Relaxed structures from a DFT study of cyclo[CH2CH2CH2CH2CH] adsorbed on Si-terminated MnP-type RhSi(011) (axes b < a < c)

They can include metastable forms and reference structures, such as a clean host or a free molecule. Learned potentials proposed many of the starting structures, and made any amorphous part.

A slab (C5H9Rh48Si48), relaxed in rev-vdW-DF2 with the first 48 atoms held:
110
Lattice="13.2151 0 0 -5.5688 11.9845 0 0 0 25" pbc="T T F"
Si 12.645 1.027 6
Si 5.431 1.414 6
Si 7.949 4.023 6
Si 0.735 4.41 6
Si 3.253 7.019 6
Si 9.255 7.406 6
Si -1.443 10.016 6
Si 4.559 10.403 6
Rh 10.353 0.718 6.726
Rh 1.421 2.201 6.726
Rh 5.657 3.714 6.726
Rh 9.94 5.197 6.726
Rh 0.961 6.71 6.726
Rh 5.244 8.194 6.726
Rh -3.735 9.707 6.726
Rh 0.548 11.19 6.726
Rh 3.475 0.243 6.992
Rh 7.711 1.756 6.992
Rh -1.221 3.239 6.992
Rh 3.015 4.752 6.992
Rh 7.298 6.235 6.992
Rh -1.681 7.748 6.992
Rh 2.602 9.231 6.992
Rh 6.838 10.744 6.992
Si 3.701 2.543 7.718
Si 9.702 2.93 7.718
Si -0.995 5.539 7.718
Si 5.006 5.926 7.718
Si 7.524 8.535 7.718
Si 0.31 8.922 7.718
Si 2.828 11.531 7.718
Si -4.386 11.918 7.718
Si 0.161 2.173 8.795
Si 6.162 2.559 8.795
Si 8.68 5.169 8.795
Si 1.466 5.556 8.795
Si 3.984 8.165 8.795
Si -3.23 8.552 8.795
Si -0.712 11.161 8.795
Si 5.289 11.548 8.795
Rh 6.848 0.35 9.521
Rh 11.084 1.863 9.521
Rh 2.152 3.346 9.521
Rh 6.388 4.859 9.521
Rh -2.544 6.343 9.521
Rh 1.692 7.856 9.521
Rh 5.975 9.339 9.521
Rh -3.004 10.852 9.521
Rh 4.224 1.395 9.729
Rh 8.438 2.927 9.727
Rh -0.473 4.391 9.731
Rh 3.741 5.917 9.722
Rh 8.049 7.386 9.71
Rh -0.952 8.913 9.731
Rh 3.351 10.383 9.731
Rh 7.568 11.907 9.732
Si 9.124 0.713 10.472
Si 1.927 1.085 10.486
Si 4.44 3.715 10.487
Si 10.443 4.08 10.478
Si -0.271 6.7 10.48
Si 5.756 7.07 10.465
Si 8.25 9.691 10.485
Si 1.056 10.07 10.479
Si 5.607 0.455 11.658
Si 11.709 0.79 11.665
Si 0.923 3.464 11.666
Si 6.948 3.825 11.717
Si 9.434 6.465 11.657
Si 2.308 6.773 11.661
Si 4.746 9.44 11.675
Si -2.388 9.786 11.667
Rh 7.705 1.584 12.237
Rh 3.026 4.563 12.229
Rh 7.143 6.174 12.202
Rh 3.304 0.168 12.261
Rh -1.386 3.168 12.253
Rh -1.683 7.575 12.262
Rh 2.44 9.154 12.253
Rh 6.831 10.558 12.263
Rh 0.713 1.175 12.506
Rh 5.01 2.62 12.468
Rh 9.22 4.165 12.492
Rh 0.314 5.636 12.5
Rh 4.525 7.128 12.451
Rh 8.837 8.638 12.507
Rh -0.157 10.157 12.502
Rh 4.14 11.629 12.491
Si 9.929 1.955 13.023
Si -1.996 5.34 13.037
Si 0.546 7.942 13.039
Si -4.159 10.941 13.049
Si 1.842 11.336 13.031
Si 2.714 2.361 13.058
Si 6.525 8.297 13.055
Si 5.243 4.952 13.32
H 5.49 2.112 14.666
H 7.333 3.671 15.035
C 5.462 4.862 15.226
H 3.248 4.767 15.345
H 5.812 5.87 15.507
H 3.387 2.422 15.717
C 5.582 2.505 15.71
C 6.445 3.768 15.682
C 4.136 4.496 15.942
C 4.206 2.97 16.218
H 6.017 1.684 16.3
H 6.804 4.001 16.701
H 4.062 5.057 16.887
H 4.097 2.766 17.293

A slab (C5H9Rh48Si48), relaxed in rev-vdW-DF2 with the first 48 atoms held:
110
Lattice="13.2151 0 0 -5.5688 11.9845 0 0 0 25" pbc="T T F"
Si 12.645 1.027 6
Si 5.431 1.414 6
Si 7.949 4.023 6
Si 0.735 4.41 6
Si 3.253 7.019 6
Si 9.255 7.406 6
Si -1.443 10.016 6
Si 4.559 10.403 6
Rh 10.353 0.718 6.726
Rh 1.421 2.201 6.726
Rh 5.657 3.714 6.726
Rh 9.94 5.197 6.726
Rh 0.961 6.71 6.726
Rh 5.244 8.194 6.726
Rh -3.735 9.707 6.726
Rh 0.548 11.19 6.726
Rh 3.475 0.243 6.992
Rh 7.711 1.756 6.992
Rh -1.221 3.239 6.992
Rh 3.015 4.752 6.992
Rh 7.298 6.235 6.992
Rh -1.681 7.748 6.992
Rh 2.602 9.231 6.992
Rh 6.838 10.744 6.992
Si 3.701 2.543 7.718
Si 9.702 2.93 7.718
Si -0.995 5.539 7.718
Si 5.006 5.926 7.718
Si 7.524 8.535 7.718
Si 0.31 8.922 7.718
Si 2.828 11.531 7.718
Si -4.386 11.918 7.718
Si 0.161 2.173 8.795
Si 6.162 2.559 8.795
Si 8.68 5.169 8.795
Si 1.466 5.556 8.795
Si 3.984 8.165 8.795
Si -3.23 8.552 8.795
Si -0.712 11.161 8.795
Si 5.289 11.548 8.795
Rh 6.848 0.35 9.521
Rh 11.084 1.863 9.521
Rh 2.152 3.346 9.521
Rh 6.388 4.859 9.521
Rh -2.544 6.343 9.521
Rh 1.692 7.856 9.521
Rh 5.975 9.339 9.521
Rh -3.004 10.852 9.521
Rh 4.224 1.392 9.723
Rh 8.44 2.921 9.731
Rh -0.465 4.391 9.727
Rh 3.743 5.917 9.709
Rh 8.045 7.387 9.732
Rh -0.951 8.911 9.731
Rh 3.351 10.383 9.731
Rh 7.568 11.909 9.729
Si 9.123 0.707 10.48
Si 1.933 1.097 10.491
Si 4.425 3.704 10.465
Si 10.453 4.081 10.472
Si -0.264 6.696 10.479
Si 5.748 7.071 10.485
Si 8.256 9.696 10.484
Si 1.058 10.069 10.48
Si 5.605 0.457 11.662
Si 11.701 0.784 11.659
Si 0.977 3.419 11.711
Si 6.997 3.788 11.675
Si 9.434 6.459 11.665
Si 2.324 6.786 11.654
Si 4.748 9.449 11.667
Si -2.378 9.789 11.666
Rh 3.298 0.18 12.239
Rh -1.375 3.162 12.239
Rh 3.028 4.586 12.198
Rh 7.71 1.577 12.254
Rh 7.133 6.151 12.263
Rh -1.675 7.57 12.254
Rh 2.446 9.157 12.263
Rh 6.845 10.559 12.259
Rh 0.698 1.159 12.473
Rh 4.993 2.617 12.457
Rh 9.237 4.162 12.49
Rh 0.329 5.622 12.493
Rh 4.546 7.161 12.507
Rh 8.848 8.634 12.505
Rh -0.154 10.153 12.501
Rh 4.145 11.629 12.502
Si 9.941 1.955 13.033
Si -1.976 5.335 13.023
Si 0.551 7.932 13.036
Si 6.542 8.331 13.046
Si 1.84 11.334 13.039
Si 5.211 4.921 13.055
Si -4.135 10.947 13.051
Si 2.713 2.345 13.328
H 0.174 1.165 14.747
H 1.279 4.364 14.758
C 2.505 2.567 15.227
H 2.385 0.368 15.527
H -0.703 3.265 15.467
H 3.519 2.839 15.567
C 1.47 3.669 15.598
C 0.463 1.433 15.794
C 1.978 1.308 15.938
C 0.179 2.924 16.031
H 1.863 4.29 16.419
H -0.108 0.759 16.451
H 2.257 1.341 17.007
H -0.025 3.103 17.098

A slab (C5H9Rh48Si48), relaxed in rev-vdW-DF2 with the first 48 atoms held:
110
Lattice="13.2151 0 0 -5.5688 11.9845 0 0 0 25" pbc="T T F"
Si 12.645 1.027 6
Si 5.431 1.414 6
Si 7.949 4.023 6
Si 0.735 4.41 6
Si 3.253 7.019 6
Si 9.255 7.406 6
Si -1.443 10.016 6
Si 4.559 10.403 6
Rh 10.353 0.718 6.726
Rh 1.421 2.201 6.726
Rh 5.657 3.714 6.726
Rh 9.94 5.197 6.726
Rh 0.961 6.71 6.726
Rh 5.244 8.194 6.726
Rh -3.735 9.707 6.726
Rh 0.548 11.19 6.726
Rh 3.475 0.243 6.992
Rh 7.711 1.756 6.992
Rh -1.221 3.239 6.992
Rh 3.015 4.752 6.992
Rh 7.298 6.235 6.992
Rh -1.681 7.748 6.992
Rh 2.602 9.231 6.992
Rh 6.838 10.744 6.992
Si 3.701 2.543 7.718
Si 9.702 2.93 7.718
Si -0.995 5.539 7.718
Si 5.006 5.926 7.718
Si 7.524 8.535 7.718
Si 0.31 8.922 7.718
Si 2.828 11.531 7.718
Si -4.386 11.918 7.718
Si 0.161 2.173 8.795
Si 6.162 2.559 8.795
Si 8.68 5.169 8.795
Si 1.466 5.556 8.795
Si 3.984 8.165 8.795
Si -3.23 8.552 8.795
Si -0.712 11.161 8.795
Si 5.289 11.548 8.795
Rh 6.848 0.35 9.521
Rh 11.084 1.863 9.521
Rh 2.152 3.346 9.521
Rh 6.388 4.859 9.521
Rh -2.544 6.343 9.521
Rh 1.692 7.856 9.521
Rh 5.975 9.339 9.521
Rh -3.004 10.852 9.521
Rh 4.223 1.395 9.731
Rh 8.438 2.919 9.723
Rh -0.471 4.39 9.709
Rh 3.744 5.916 9.731
Rh 8.047 7.387 9.731
Rh -0.951 8.911 9.732
Rh 3.352 10.383 9.729
Rh 7.565 11.915 9.727
Si 9.136 0.718 10.491
Si 1.924 1.085 10.479
Si 4.426 3.704 10.48
Si 10.45 4.076 10.465
Si -0.269 6.695 10.485
Si 5.752 7.074 10.48
Si 8.252 9.701 10.472
Si 1.054 10.075 10.484
Si 5.62 0.47 11.666
Si 11.644 0.829 11.711
Si 0.915 3.469 11.654
Si 7.008 3.777 11.662
Si 9.442 6.444 11.675
Si 2.309 6.789 11.667
Si 4.736 9.444 11.659
Si -2.378 9.779 11.665
Rh 7.729 1.569 12.239
Rh -1.377 3.181 12.198
Rh 6.833 10.572 12.239
Rh 3.311 0.173 12.254
Rh 3.014 4.578 12.263
Rh 7.137 6.158 12.254
Rh -1.687 7.563 12.263
Rh 2.432 9.159 12.259
Rh 0.7 1.169 12.493
Rh 5.013 2.641 12.501
Rh 9.225 4.133 12.457
Rh 0.319 5.642 12.507
Rh 4.54 7.162 12.502
Rh 8.837 8.633 12.49
Rh -0.159 10.164 12.505
Rh 4.143 11.608 12.473
Si 2.701 2.345 13.036
Si 5.243 4.947 13.039
Si 0.538 7.946 13.047
Si 6.539 8.341 13.032
Si -4.157 10.943 13.023
Si -1.992 5.302 13.055
Si 1.841 11.35 13.051
Si 9.94 1.952 13.327
H 4.363 11.14 14.748
H 12.371 1.483 14.754
C 10.229 1.856 15.227
H 8.28 0.831 15.522
H 6.633 11.215 15.484
C 11.662 1.375 15.597
H 10.054 2.892 15.566
C 4.479 11.513 15.796
C 9.302 0.854 15.937
C 5.952 11.878 16.039
H 12.067 1.994 16.412
H 4.102 10.714 16.451
H 9.213 1.123 17.005
H 6.193 11.775 17.108

A slab (C5H9Rh48Si48), relaxed in rev-vdW-DF2 with the first 48 atoms held:
110
Lattice="13.2151 0 0 -5.5688 11.9845 0 0 0 25" pbc="T T F"
Si 12.645 1.027 6
Si 5.431 1.414 6
Si 7.949 4.023 6
Si 0.735 4.41 6
Si 3.253 7.019 6
Si 9.255 7.406 6
Si -1.443 10.016 6
Si 4.559 10.403 6
Rh 10.353 0.718 6.726
Rh 1.421 2.201 6.726
Rh 5.657 3.714 6.726
Rh 9.94 5.197 6.726
Rh 0.961 6.71 6.726
Rh 5.244 8.194 6.726
Rh -3.735 9.707 6.726
Rh 0.548 11.19 6.726
Rh 3.475 0.243 6.992
Rh 7.711 1.756 6.992
Rh -1.221 3.239 6.992
Rh 3.015 4.752 6.992
Rh 7.298 6.235 6.992
Rh -1.681 7.748 6.992
Rh 2.602 9.231 6.992
Rh 6.838 10.744 6.992
Si 3.701 2.543 7.718
Si 9.702 2.93 7.718
Si -0.995 5.539 7.718
Si 5.006 5.926 7.718
Si 7.524 8.535 7.718
Si 0.31 8.922 7.718
Si 2.828 11.531 7.718
Si -4.386 11.918 7.718
Si 0.161 2.173 8.795
Si 6.162 2.559 8.795
Si 8.68 5.169 8.795
Si 1.466 5.556 8.795
Si 3.984 8.165 8.795
Si -3.23 8.552 8.795
Si -0.712 11.161 8.795
Si 5.289 11.548 8.795
Rh 6.848 0.35 9.521
Rh 11.084 1.863 9.521
Rh 2.152 3.346 9.521
Rh 6.388 4.859 9.521
Rh -2.544 6.343 9.521
Rh 1.692 7.856 9.521
Rh 5.975 9.339 9.521
Rh -3.004 10.852 9.521
Rh 4.223 1.394 9.731
Rh 8.439 2.92 9.725
Rh -0.47 4.387 9.718
Rh 3.745 5.917 9.732
Rh 8.053 7.387 9.728
Rh -0.953 8.912 9.712
Rh 3.35 10.383 9.732
Rh 7.568 11.908 9.732
Si 9.129 0.708 10.485
Si 1.93 1.081 10.481
Si 4.427 3.703 10.48
Si 10.454 4.095 10.476
Si -0.272 6.697 10.471
Si 5.758 7.076 10.475
Si 8.255 9.693 10.477
Si 1.053 10.068 10.482
Si 5.618 0.462 11.666
Si 11.706 0.801 11.668
Si 0.911 3.453 11.656
Si 7.002 3.781 11.659
Si 9.495 6.417 11.725
Si 2.301 6.783 11.674
Si 4.737 9.456 11.666
Si -2.374 9.78 11.657
Rh -1.398 3.172 12.216
Rh 7.147 6.157 12.248
Rh -1.673 7.577 12.205
Rh 3.316 0.17 12.262
Rh 7.714 1.571 12.257
Rh 3.014 4.573 12.256
Rh 2.437 9.148 12.262
Rh 6.842 10.567 12.252
Rh 9.218 4.15 12.447
Rh 0.718 1.167 12.502
Rh 5.016 2.641 12.502
Rh 0.296 5.61 12.465
Rh 4.541 7.158 12.491
Rh 8.847 8.622 12.492
Rh -0.152 10.159 12.503
Rh 4.152 11.633 12.507
Si 2.712 2.345 13.042
Si 5.246 4.95 13.036
Si 0.512 7.923 13.044
Si 6.545 8.331 13.025
Si -4.146 10.93 13.037
Si 1.845 11.327 13.044
Si 9.947 1.968 13.055
Si -1.994 5.335 13.327
H 0.622 5.074 14.903
H -0.401 3.014 15.208
C -2.185 5.46 15.244
H 10.445 3.317 15.407
H 10.085 6.006 15.409
H -0.659 7.07 15.415
C 11.043 4.08 15.933
C 0.097 5.042 15.886
C -0.977 6.138 15.912
C -0.675 3.704 16.025
H 0.874 5.181 16.652
H 10.607 4.184 16.941
H -0.448 3.191 16.971
H -1.239 6.4 16.952
